Relaxed crystal structures

Mo2O3 (P6322), relaxed in r2SCAN+U:
{"group": "P6_322", "cell": {"a": 5.065, "c": 5.287}, "sites": [["Mo", "2b", 0, 0, 0.25], ["Mo", "2c", "1/3", "2/3", 0.25], ["O", "6g", 0.3293, 0, 0]]}

Mo2O3 (P-31c), relaxed in r2SCAN+U:
{"group": "P-31c", "cell": {"a": 5.179, "c": 10.239}, "sites": [["Mo", "2a", 0, 0, 0.25], ["Mo", "2c", "1/3", "2/3", 0.25], ["Mo", "4f", "1/3", "2/3", 0.9834], ["O", "12i", 0.3268, 0.9867, 0.1239]]}

MoO2 (Fm-3m), relaxed in r2SCAN+U:
{"group": "Fm-3m", "cell": {"a": 4.938}, "sites": [["Mo", "4a", 0, 0, 0], ["O", "8c", 0.25, 0.25, 0.25]]}
